Relaxed structures from a DFT study of these cases:
- an In vacancy with added H near the interface of amorphous Al2O3 on amorphous In3GaZn2O8
- an In vacancy near the interface of amorphous Al2O3 on amorphous In3GaZn2O8

They can include metastable forms and reference structures, such as a clean host or a free molecule. Learned potentials proposed many of the starting structures, and made any amorphous part.

A periodic cell (Al52Ga10HIn29O158Zn20, charge -2), relaxed in r2SCAN:
270
Lattice="11 0 0 0 11 0 0 0 26.1985" pbc="T T T"
O 7.552 9.481 0.224
O 0.342 10.068 0.2
In 8.234 3.534 0.411
In 2.567 3.762 0.647
O 5.545 7.182 0.612
Zn 6.966 0.241 0.831
Zn 3.597 0.349 0.778
O 9.22 5.197 1.033
O 5.98 3.194 1.132
Ga 5.741 5.292 1.054
In 3.469 7.475 1.112
O 1.307 7.728 1.146
In 9.392 9.091 1.097
O 3.861 5.239 1.406
In 0.097 6.017 1.452
Zn 0.051 2.441 1.633
O 9.181 2.265 1.727
O 3.268 9.686 1.752
O 3.283 2.049 1.899
Zn 1.332 9.714 1.972
O 1.035 4.012 2.269
O 5.857 0.125 2.417
O 9.451 7.495 2.435
O 0.866 0.812 2.557
O 8.846 10.525 2.562
In 5.347 2.124 2.792
O 6.526 5.661 2.756
Zn 8.459 5.733 2.762
O 3.905 7.273 3.171
Zn 4.142 5.207 3.432
Ga 10.326 0.102 3.494
Ga 2.343 1.572 3.487
Zn 8.867 2.732 3.572
O 0.562 6.524 3.64
O 0.242 9.454 3.64
In 4.253 9.465 3.62
O 7.16 1.969 3.959
O 9.442 4.51 4.049
O 4.755 3.547 4.148
Ga 10.17 7.74 4.174
O 6.145 8.926 4.187
In 7.246 10.716 4.2
O 3.558 0.408 4.282
In 0.654 4.446 4.348
Zn 2.301 7.138 4.337
O 10.023 1.479 4.613
In 6.416 6.899 4.637
O 2.675 5.303 4.831
O 1.759 2.607 4.887
O 8.527 7.139 5.044
O 2.931 8.736 5.247
Zn 1.158 9.498 5.418
In 6.299 2.916 5.648
O 8.789 10.154 5.633
O 6.832 5.028 5.732
O 10.815 8.126 5.929
O 6.294 0.511 6
Zn 4.276 0.586 6.095
In 8.954 4.993 6.12
In 3.101 4.05 6.348
O 0.135 4.896 6.327
O 5.142 6.969 6.319
In 9.182 1.038 6.515
Zn 1.218 1.62 6.546
O 4.479 2.489 6.606
O 8.144 2.954 6.727
O 1.133 10.688 6.882
In 8.835 8.431 6.979
Zn 0.373 6.615 7.137
In 3.873 8.288 7.213
Zn 5.854 5.543 7.429
O 10.629 2.059 7.484
O 4.25 10.35 7.613
O 9.362 6.434 7.683
O 2.124 2.879 7.767
O 1.779 7.791 7.9
In 6.405 10.758 8.035
O 4.144 4.824 8.181
O 7.168 8.761 8.213
Ga 0.932 9.481 8.247
O 8.361 0.562 8.403
In 4.037 2.663 8.748
O 10.17 9.162 8.799
O 5.955 1.775 8.857
In 7.788 2.804 8.864
O 6.874 4.799 8.899
In 0.366 3.045 9.114
Zn 8.586 5.654 9.315
O 4.294 8.103 9.306
O 9.455 3.881 9.729
O 1.761 9.718 9.872
In 3.888 10.172 9.924
O 3.204 1.18 9.995
Zn 2.396 7.531 9.966
In 9.224 0.045 10.219
O 5.982 10.408 10.168
In 4.777 5.335 10.311
In 6.521 8.309 10.323
O 10.78 1.38 10.396
O 1.812 3.704 10.418
Ga 10.209 8.043 10.356
O 8.591 7.197 10.486
O 0.587 6.916 10.614
Zn 1.431 0.476 10.67
O 4.664 3.289 10.745
Zn 5.969 1.551 10.885
O 7.961 1.675 10.886
O 3.17 6.304 11.228
O 6.155 6.486 11.239
Ga 3.028 2.683 11.536
O 9.938 9.512 11.545
In 9.302 2.934 11.838
In 1.462 5.277 11.859
O 3.751 9.759 12.007
Zn 7.891 6.291 12.151
O 2.064 1.273 12.312
O 6.789 8.958 12.384
O 10.828 4.08 12.511
O 5.303 1.253 12.674
O 8.031 4.451 12.699
Zn 5.489 10.317 12.714
O 2.859 3.951 12.876
H 3.717 7.059 13.148
O 10.024 1.407 13.31
Ga 9.91 8.87 13.289
In 2.478 9.431 13.514
Ga 0.846 1.408 13.616
O 8.754 7.41 13.601
O 0.637 8.312 13.726
O 3.459 7.559 13.94
Ga 5.891 1.985 14.198
Al 0 4.197 14.242
O 1.03 5.586 14.173
O 5.676 3.836 14.292
Al 7.486 4.133 14.324
Zn 3.86 4.437 14.306
In 7.092 8.487 14.398
O 1.301 10.88 14.528
O 7.694 2.354 14.55
O 6.261 10.384 14.664
O 0.931 2.813 14.788
O 9.406 9.878 14.794
Al 0.787 7.072 14.983
In 9.183 1.032 15.211
O 9.545 4.418 15.278
O 7.301 5.6 15.4
O 3.077 9.338 15.651
O 4.05 5.738 15.831
Al 3.677 7.617 15.801
O 5.252 1.532 15.941
O 10.269 7.225 15.914
O 5.64 7.644 15.868
Al 8.956 6.019 15.999
O 1.976 6.915 16.25
Al 1.83 10.473 16.187
Al 6.145 0.019 16.265
O 3.012 3.493 16.3
Al 9.765 8.924 16.276
Al 5.759 5.814 16.358
Al 1.261 2.601 16.547
Al 2.387 5.179 16.639
O 8.101 8.347 16.573
O 10.409 2.013 16.745
O 7.837 0.336 16.776
O 2.088 1.075 16.846
Al 4.542 2.839 16.941
O 0.293 9.701 16.904
O 0.672 4.316 17.026
Al 9.782 3.635 17.23
O 5.705 4.169 17.24
Al 6.549 8.245 17.428
O 5.511 9.812 17.38
O 8.886 5.213 17.612
O 8.035 2.895 17.748
O 3.901 7.724 17.847
O 6.585 6.403 17.945
Al 7.254 4.453 18.092
O 2.612 10.22 18.221
Al 7.918 1.241 18.289
Al 4.106 9.375 18.327
O 4.203 2.006 18.444
O 2.559 5.293 18.41
Al 0.841 9.615 18.629
Al 2.548 1.096 18.677
O 1.444 2.563 18.724
Al 2.705 6.956 18.895
Al 1.087 4.376 19.004
O 6.475 0.628 19.145
O 10.207 3.511 19.102
O 1.325 8 19.136
O 6.828 8.559 19.206
O 9.311 0.898 19.338
O 10.15 9.108 19.251
Al 10.872 1.866 19.434
O 0.049 5.773 19.428
O 0.786 0.214 19.502
Al 7.195 6.827 19.657
O 7.465 4.744 19.853
Al 9.424 5.048 19.857
Al 10.65 7.452 19.876
Al 5.068 1.561 19.952
O 8.908 6.822 20.002
O 4.531 9.375 20.127
Al 6.376 10.016 20.242
Al 9.463 10.371 20.232
O 3.324 0.898 20.4
O 3.408 6.804 20.518
O 5.914 6.42 20.848
O 1.823 4.313 20.859
O 5.89 2.853 20.962
O 7.956 10.227 21.048
O 0.43 1.92 21.203
Al 6.124 4.661 21.288
Al 4.805 7.788 21.276
Al 0.948 0.211 21.394
O 5.553 0.384 21.363
O 2.062 9.836 21.526
Al 3.781 10.501 21.463
O 9.804 4.658 21.574
Al 2.914 5.508 21.596
O 0.119 7.462 21.598
O 10.403 10.433 21.704
Al 1.34 3.108 22.047
O 6.148 8.798 21.965
O 4.336 4.599 22.185
Al 6.486 1.695 22.294
Al 1.672 8.166 22.365
Al 0.068 5.774 22.468
O 3.597 8.273 22.573
Al 7.53 9.597 22.637
O 8.149 2.306 22.678
O 7.155 4.871 22.813
O 1.849 6.305 22.762
Al 8.801 4.12 22.94
O 2.731 2.433 22.989
O 0.589 4.046 23.3
O 3.956 10.927 23.279
O 0.988 0.431 23.41
Al 10.443 10.035 23.404
O 6.991 0.098 23.548
Al 4.115 3.421 23.495
O 8.961 8.933 23.451
O 5.56 2.404 23.675
O 9.778 5.912 23.723
O 0.718 8.816 23.846
Al 2.62 0.872 23.858
O 4.963 6.432 24.085
Al 6.519 5.771 24.223
Al 4.102 7.903 24.206
Al 8.536 1.541 24.258
Al 5.382 10.805 24.342
Al 9.213 7.406 24.392
O 9.813 0.343 24.556
O 9.313 3.381 24.586
O 7.515 7.137 24.815
O 5.341 9.101 24.809
Al 0.052 3.847 24.948
O 3.983 3.401 25.282
O 2.778 8.046 25.344
Al 0.511 0.608 25.364
O 2.331 0.624 25.54
O 7.444 1.793 25.647
Al 5.657 2.582 25.585
O 6.578 4.631 25.575
Al 0.979 8.409 25.618
O 5.161 0.768 25.819
O 10.219 7.78 25.785
Al 6.514 8.225 25.817
O 0.423 2.331 25.856
O 0.991 4.952 25.956

A periodic cell (Al52Ga10HIn29O158Zn20, charge -2), relaxed in r2SCAN:
270
Lattice="11 0 0 0 11 0 0 0 26.1985" pbc="T T T"
O 7.545 9.477 0.237
O 0.337 10.07 0.206
In 8.243 3.525 0.392
In 2.562 3.769 0.637
O 5.556 7.176 0.624
Zn 6.938 0.234 0.83
Zn 3.584 0.361 0.777
O 9.22 5.194 1.023
Ga 5.739 5.283 1.049
O 5.968 3.194 1.138
In 3.479 7.479 1.111
In 9.392 9.106 1.096
O 1.317 7.732 1.154
O 3.859 5.24 1.409
In 0.09 6.031 1.433
Zn 0.051 2.453 1.623
O 9.182 2.269 1.727
O 3.267 9.695 1.749
O 3.278 2.062 1.902
Zn 1.332 9.718 1.97
O 1.035 4.022 2.267
O 5.848 0.132 2.431
O 9.437 7.503 2.433
O 0.865 0.828 2.561
O 8.845 10.534 2.573
Zn 8.459 5.732 2.742
In 5.335 2.136 2.802
O 6.526 5.654 2.756
O 3.925 7.286 3.17
Zn 4.141 5.214 3.428
Ga 10.329 0.12 3.491
Ga 2.338 1.588 3.487
Zn 8.866 2.745 3.564
O 0.559 6.542 3.633
O 0.238 9.467 3.635
In 4.267 9.489 3.602
O 7.157 1.987 3.953
O 9.442 4.522 4.038
O 4.738 3.554 4.174
Ga 10.164 7.754 4.164
O 6.151 8.949 4.195
In 7.258 10.734 4.199
O 3.562 0.427 4.273
In 0.655 4.466 4.336
Zn 2.301 7.158 4.309
O 10.021 1.495 4.617
In 6.421 6.913 4.599
O 2.672 5.326 4.827
O 1.763 2.625 4.894
O 8.522 7.154 5.046
O 2.926 8.756 5.227
Zn 1.153 9.515 5.411
O 8.788 10.172 5.649
In 6.307 2.905 5.659
O 6.84 5.026 5.709
O 10.805 8.148 5.919
O 6.311 0.541 6
Zn 4.281 0.583 6.08
In 8.957 5.007 6.103
In 3.128 4.032 6.3
O 0.124 4.914 6.31
O 5.157 6.987 6.284
In 9.203 1.055 6.525
Zn 1.212 1.662 6.569
O 4.479 2.474 6.615
O 8.149 2.973 6.741
O 1.118 10.721 6.868
In 8.83 8.443 6.976
Zn 0.368 6.633 7.102
In 3.882 8.302 7.169
Zn 5.875 5.552 7.367
O 10.628 2.09 7.52
O 4.278 10.344 7.577
O 9.358 6.446 7.677
O 2.119 2.942 7.77
O 1.759 7.822 7.872
In 6.415 10.781 8.028
O 4.187 4.83 8.152
O 7.179 8.779 8.233
Ga 0.927 9.53 8.243
O 8.375 0.572 8.407
In 4.02 2.655 8.748
O 10.177 9.174 8.809
O 5.972 1.818 8.864
In 7.819 2.803 8.874
O 6.868 4.846 8.916
In 0.387 3.084 9.151
Zn 8.622 5.669 9.315
O 4.262 8.102 9.265
O 9.454 3.901 9.737
O 3.212 1.131 9.893
Zn 2.368 7.587 9.86
O 1.746 9.726 9.879
In 3.891 10.158 9.909
O 5.974 10.44 10.145
In 9.275 0.066 10.216
In 4.99 5.302 10.165
O 10.828 1.395 10.398
O 1.82 3.872 10.418
Ga 10.239 8.079 10.379
In 6.58 8.373 10.351
O 8.628 7.211 10.487
Zn 1.513 0.537 10.695
O 4.634 3.327 10.736
O 0.644 6.962 10.657
Zn 5.962 1.511 10.874
O 7.972 1.671 10.88
O 3.259 6.341 11.147
O 6.133 6.551 11.27
Ga 3.015 2.928 11.626
O 9.966 9.536 11.557
H 3.696 6.867 11.845
In 9.278 2.919 11.873
In 1.373 5.362 11.933
O 3.76 9.721 12
Zn 7.912 6.353 12.161
O 2.094 1.475 12.28
O 6.808 9.027 12.377
O 10.861 3.978 12.51
O 5.285 1.304 12.66
O 8.069 4.513 12.673
Zn 5.462 10.36 12.765
O 2.903 4.224 12.913
O 10.033 1.398 13.328
Ga 9.932 8.92 13.316
In 2.589 9.16 13.536
Ga 0.882 1.387 13.613
O 8.755 7.468 13.587
O 0.635 8.287 13.764
Zn 4.056 5.29 13.941
O 3.558 7.271 13.971
Ga 5.76 2.192 14.146
O 0.86 5.625 14.104
O 5.641 4.054 14.169
Al 10.984 4.143 14.249
Al 7.467 4.206 14.283
In 7.072 8.481 14.41
O 1.409 10.822 14.398
O 7.611 2.425 14.486
O 6.173 10.332 14.659
O 0.948 2.79 14.799
O 9.421 9.921 14.806
Al 0.739 7.049 15.03
In 9.111 1.089 15.196
O 9.538 4.377 15.285
O 7.329 5.625 15.419
O 3.059 9.263 15.656
Al 3.671 7.549 15.818
O 5.207 1.588 15.863
O 10.219 7.225 15.949
O 5.652 7.628 15.893
O 4.072 5.707 15.979
Al 8.984 5.952 16.035
Al 1.808 10.445 16.091
Al 6.075 0.051 16.218
O 1.948 6.829 16.256
Al 9.742 8.944 16.285
O 2.954 3.439 16.425
Al 5.784 5.804 16.405
Al 1.272 2.577 16.565
O 8.071 8.455 16.587
O 7.761 0.388 16.729
O 10.39 1.982 16.738
Al 2.428 5.122 16.678
O 2.051 1.01 16.828
Al 4.519 2.848 16.939
O 0.306 9.678 16.872
O 0.635 4.286 17.056
O 5.737 4.134 17.249
Al 9.794 3.595 17.265
Al 6.537 8.273 17.428
O 5.484 9.843 17.376
O 8.896 5.176 17.646
O 8.05 2.871 17.777
O 3.893 7.716 17.87
O 6.609 6.398 17.962
Al 7.264 4.416 18.121
Al 7.904 1.213 18.283
Al 4.105 9.366 18.343
O 2.616 10.203 18.263
O 4.22 1.945 18.42
O 2.544 5.273 18.452
Al 0.849 9.596 18.604
Al 2.553 1.06 18.655
O 1.437 2.517 18.725
Al 2.698 6.939 18.907
Al 1.073 4.347 19.012
O 10.21 3.479 19.137
O 1.315 7.98 19.133
O 6.482 0.608 19.171
O 6.812 8.561 19.21
O 10.142 9.083 19.224
O 9.303 0.86 19.323
Al 10.868 1.829 19.441
O 0.04 5.749 19.449
O 0.763 0.176 19.51
Al 7.192 6.832 19.659
Al 5.061 1.541 19.949
O 7.465 4.718 19.877
Al 9.417 5.031 19.871
Al 10.649 7.435 19.873
O 8.902 6.81 20.012
O 4.536 9.365 20.149
Al 9.467 10.339 20.224
Al 6.377 10.011 20.255
O 3.322 0.889 20.404
O 3.402 6.796 20.533
O 1.821 4.285 20.867
O 5.914 6.413 20.852
O 5.87 2.845 20.96
O 7.963 10.201 21.057
O 0.427 1.888 21.212
Al 6.121 4.655 21.288
Al 4.803 7.78 21.285
Al 0.944 0.18 21.381
O 5.552 0.374 21.382
O 2.065 9.822 21.543
Al 3.779 10.494 21.468
O 9.791 4.648 21.593
Al 2.907 5.489 21.596
O 0.118 7.45 21.599
O 10.403 10.401 21.705
O 6.148 8.783 21.991
Al 1.337 3.082 22.05
O 4.333 4.592 22.195
Al 6.47 1.697 22.284
Al 1.673 8.145 22.368
Al 0.065 5.759 22.472
O 3.595 8.255 22.585
Al 7.538 9.578 22.646
O 8.136 2.284 22.675
O 7.15 4.853 22.818
O 1.845 6.286 22.766
Al 8.785 4.079 22.936
O 2.728 2.41 22.995
O 0.589 4.024 23.299
O 3.953 10.911 23.29
O 0.973 0.407 23.431
Al 10.45 10.022 23.408
Al 4.107 3.406 23.495
O 8.967 8.919 23.468
O 7.008 0.085 23.57
O 5.555 2.389 23.68
O 9.808 5.905 23.752
Al 2.61 0.85 23.862
O 0.718 8.796 23.854
O 4.971 6.426 24.109
Al 8.492 1.483 24.249
Al 6.526 5.762 24.226
Al 4.107 7.896 24.212
Al 5.383 10.796 24.345
Al 9.227 7.394 24.406
O 9.799 0.325 24.563
O 9.299 3.369 24.584
O 7.525 7.123 24.825
O 5.344 9.095 24.82
Al 0.035 3.853 24.94
O 3.981 3.399 25.284
Al 0.497 0.612 25.36
O 2.784 8.044 25.352
O 2.32 0.63 25.547
Al 5.651 2.579 25.589
O 6.579 4.619 25.578
Al 0.984 8.407 25.622
O 7.432 1.782 25.656
O 5.155 0.761 25.824
O 10.226 7.773 25.808
Al 6.52 8.214 25.818
O 0.411 2.336 25.854
O 0.986 4.953 25.952

A periodic cell (Al52Ga10HIn29O158Zn20, charge -2), relaxed in r2SCAN:
270
Lattice="11 0 0 0 11 0 0 0 26.1985" pbc="T T T"
O 7.548 9.48 0.24
O 0.343 10.073 0.206
In 8.255 3.532 0.374
In 2.559 3.761 0.64
O 5.557 7.173 0.626
Zn 6.946 0.24 0.832
Zn 3.594 0.353 0.78
O 9.222 5.204 1.016
Ga 5.738 5.278 1.05
O 5.964 3.198 1.139
In 3.479 7.477 1.113
In 9.397 9.111 1.098
O 1.318 7.735 1.157
O 3.856 5.236 1.408
In 0.093 6.031 1.431
Zn 0.044 2.438 1.628
O 9.173 2.273 1.719
O 3.268 9.691 1.756
O 3.279 2.053 1.909
Zn 1.33 9.725 1.976
O 1.026 4.013 2.263
O 5.851 0.141 2.43
O 9.436 7.509 2.436
O 0.853 0.815 2.57
O 8.848 10.538 2.574
Zn 8.458 5.739 2.732
In 5.336 2.143 2.802
O 6.525 5.649 2.757
O 3.916 7.279 3.173
Zn 4.129 5.212 3.425
Ga 10.318 0.11 3.523
Ga 2.333 1.569 3.486
Zn 8.854 2.75 3.553
O 0.556 6.538 3.629
In 4.256 9.467 3.616
O 0.241 9.462 3.651
O 7.15 1.995 3.965
O 9.432 4.526 4.033
O 4.724 3.554 4.183
Ga 10.173 7.753 4.164
O 6.151 8.94 4.181
In 7.25 10.731 4.187
O 3.539 0.397 4.285
In 0.641 4.459 4.331
Zn 2.297 7.145 4.323
O 10.012 1.513 4.617
In 6.422 6.907 4.599
O 2.655 5.308 4.81
O 1.752 2.611 4.886
O 8.527 7.161 5.048
O 2.932 8.73 5.252
Zn 1.168 9.505 5.423
O 8.81 10.188 5.615
In 6.288 2.909 5.665
O 6.837 5.03 5.716
O 10.819 8.136 5.931
O 6.31 0.524 5.998
Zn 4.275 0.542 6.086
In 8.952 5.015 6.099
In 3.116 3.988 6.262
O 0.11 4.917 6.306
O 5.161 6.976 6.28
In 9.157 1.079 6.517
Zn 1.189 1.638 6.556
O 4.465 2.43 6.605
O 8.115 2.996 6.77
In 8.838 8.456 6.944
O 1.125 10.704 6.887
Zn 0.371 6.623 7.123
In 3.899 8.264 7.204
Zn 5.871 5.555 7.386
O 10.606 2.094 7.491
O 4.278 10.304 7.593
O 2.097 2.914 7.748
O 9.35 6.455 7.686
O 1.782 7.81 7.906
In 6.406 10.795 8.032
O 4.145 4.804 8.065
O 7.193 8.805 8.187
Ga 0.915 9.516 8.256
O 8.351 0.602 8.406
In 3.978 2.621 8.734
O 10.149 9.182 8.796
O 5.945 1.819 8.863
In 7.755 2.85 8.897
O 6.779 4.917 8.994
In 0.36 3.059 9.13
Zn 8.591 5.66 9.292
O 4.471 8.049 9.287
O 9.425 3.907 9.731
O 3.213 1.06 9.853
Zn 2.202 7.574 9.918
O 1.756 9.658 9.892
In 3.907 10.1 9.92
In 4.648 5.367 10.111
In 9.241 0.104 10.209
O 6.001 10.449 10.168
In 6.522 8.357 10.252
O 10.842 1.359 10.373
O 1.788 3.798 10.405
Ga 10.089 8.091 10.358
O 8.442 7.23 10.461
O 0.414 6.916 10.636
Zn 1.532 0.512 10.687
O 4.582 3.335 10.697
Zn 5.929 1.539 10.869
O 7.952 1.712 10.888
O 3.07 6.347 11.024
O 5.971 6.453 11.391
O 9.854 9.54 11.549
Ga 2.996 2.919 11.63
In 9.271 2.95 11.879
In 1.39 5.372 11.882
H 5.39 6.936 12.008
O 3.724 9.806 12.008
Zn 7.974 6.391 12.192
O 2.094 1.459 12.273
O 6.571 8.809 12.378
O 10.854 4.014 12.503
O 5.301 1.308 12.661
O 8.06 4.559 12.668
Zn 5.451 10.357 12.761
O 2.909 4.217 12.905
O 10.032 1.408 13.311
Ga 9.971 8.96 13.321
In 2.62 9.108 13.526
Ga 0.883 1.374 13.605
O 8.764 7.532 13.575
O 0.652 8.276 13.751
Zn 4.023 5.333 13.911
O 3.629 7.29 14.02
Ga 5.759 2.219 14.135
O 0.909 5.622 14.115
O 5.635 4.081 14.172
Al 0.013 4.154 14.24
Al 7.457 4.231 14.275
In 7.058 8.466 14.424
O 1.401 10.803 14.379
O 7.618 2.453 14.466
O 6.231 10.349 14.63
O 0.954 2.782 14.787
O 9.453 9.947 14.81
Al 0.75 7.046 15.033
In 9.117 1.113 15.188
O 9.561 4.388 15.276
O 7.345 5.649 15.411
O 3.07 9.273 15.66
O 5.218 1.592 15.847
O 10.222 7.234 15.936
Al 3.684 7.558 15.852
O 5.668 7.634 15.914
O 4.08 5.712 16
Al 9.005 5.946 16.036
Al 1.809 10.448 16.069
Al 6.093 0.058 16.199
O 1.954 6.841 16.269
Al 9.755 8.957 16.283
O 2.962 3.44 16.422
Al 5.793 5.805 16.406
Al 1.282 2.577 16.555
O 8.082 8.479 16.586
O 7.771 0.406 16.721
O 10.399 1.987 16.733
Al 2.44 5.127 16.678
O 2.058 1.008 16.819
Al 4.531 2.852 16.928
O 0.321 9.678 16.872
O 0.647 4.285 17.057
O 5.757 4.133 17.24
Al 9.81 3.597 17.27
Al 6.555 8.281 17.435
O 5.499 9.853 17.364
O 8.91 5.177 17.644
O 8.065 2.876 17.783
O 3.904 7.729 17.875
O 6.626 6.397 17.965
Al 7.277 4.421 18.124
Al 7.915 1.217 18.282
Al 4.122 9.38 18.341
O 2.631 10.212 18.277
O 4.235 1.947 18.409
O 2.554 5.277 18.453
Al 2.568 1.064 18.648
Al 0.864 9.6 18.604
O 1.448 2.516 18.724
Al 2.708 6.944 18.907
Al 1.086 4.348 19.012
O 10.224 3.481 19.14
O 1.326 7.985 19.135
O 6.494 0.61 19.172
O 6.823 8.565 19.214
O 10.153 9.085 19.222
O 9.313 0.863 19.322
Al 10.88 1.829 19.444
O 0.767 0.176 19.515
O 0.051 5.751 19.451
Al 7.205 6.834 19.662
Al 5.072 1.547 19.942
O 7.477 4.723 19.88
Al 9.43 5.033 19.877
Al 10.661 7.439 19.874
O 8.914 6.813 20.014
O 4.551 9.374 20.15
Al 9.48 10.341 20.223
Al 6.39 10.017 20.26
O 3.338 0.898 20.399
O 3.413 6.8 20.532
O 1.832 4.286 20.867
O 5.924 6.419 20.855
O 5.877 2.854 20.953
O 7.976 10.203 21.059
O 0.436 1.89 21.215
Al 6.129 4.662 21.289
Al 4.811 7.786 21.286
Al 0.951 0.182 21.383
O 5.566 0.383 21.385
O 2.079 9.83 21.546
Al 3.79 10.505 21.466
O 9.801 4.649 21.598
Al 2.916 5.493 21.595
O 0.13 7.454 21.6
O 10.412 10.401 21.707
O 6.157 8.79 21.994
Al 1.346 3.085 22.051
O 4.341 4.595 22.196
Al 6.472 1.713 22.278
Al 1.684 8.149 22.37
Al 0.075 5.763 22.477
O 3.603 8.256 22.587
Al 7.551 9.578 22.648
O 8.14 2.282 22.677
O 7.159 4.854 22.819
O 1.855 6.289 22.766
Al 8.793 4.074 22.938
O 2.736 2.409 22.995
O 0.601 4.028 23.301
O 3.964 10.915 23.29
O 0.981 0.409 23.436
Al 10.46 10.021 23.41
Al 4.111 3.41 23.497
O 8.976 8.917 23.469
O 7.025 0.084 23.581
O 5.56 2.394 23.678
O 9.82 5.912 23.754
Al 2.619 0.851 23.865
O 0.728 8.797 23.856
O 4.977 6.426 24.11
Al 8.476 1.454 24.243
Al 6.533 5.763 24.227
Al 4.113 7.895 24.215
Al 5.391 10.795 24.348
Al 9.233 7.395 24.411
O 9.804 0.322 24.563
O 9.308 3.378 24.583
O 7.531 7.124 24.83
O 5.349 9.094 24.823
Al 0.042 3.854 24.94
O 3.982 3.398 25.285
Al 0.504 0.614 25.36
O 2.789 8.043 25.354
O 2.329 0.631 25.551
Al 5.654 2.581 25.59
O 6.581 4.617 25.576
Al 0.99 8.41 25.625
O 7.433 1.786 25.655
O 5.16 0.762 25.824
O 10.23 7.778 25.81
Al 6.524 8.213 25.824
O 0.418 2.337 25.857
O 0.991 4.955 25.951
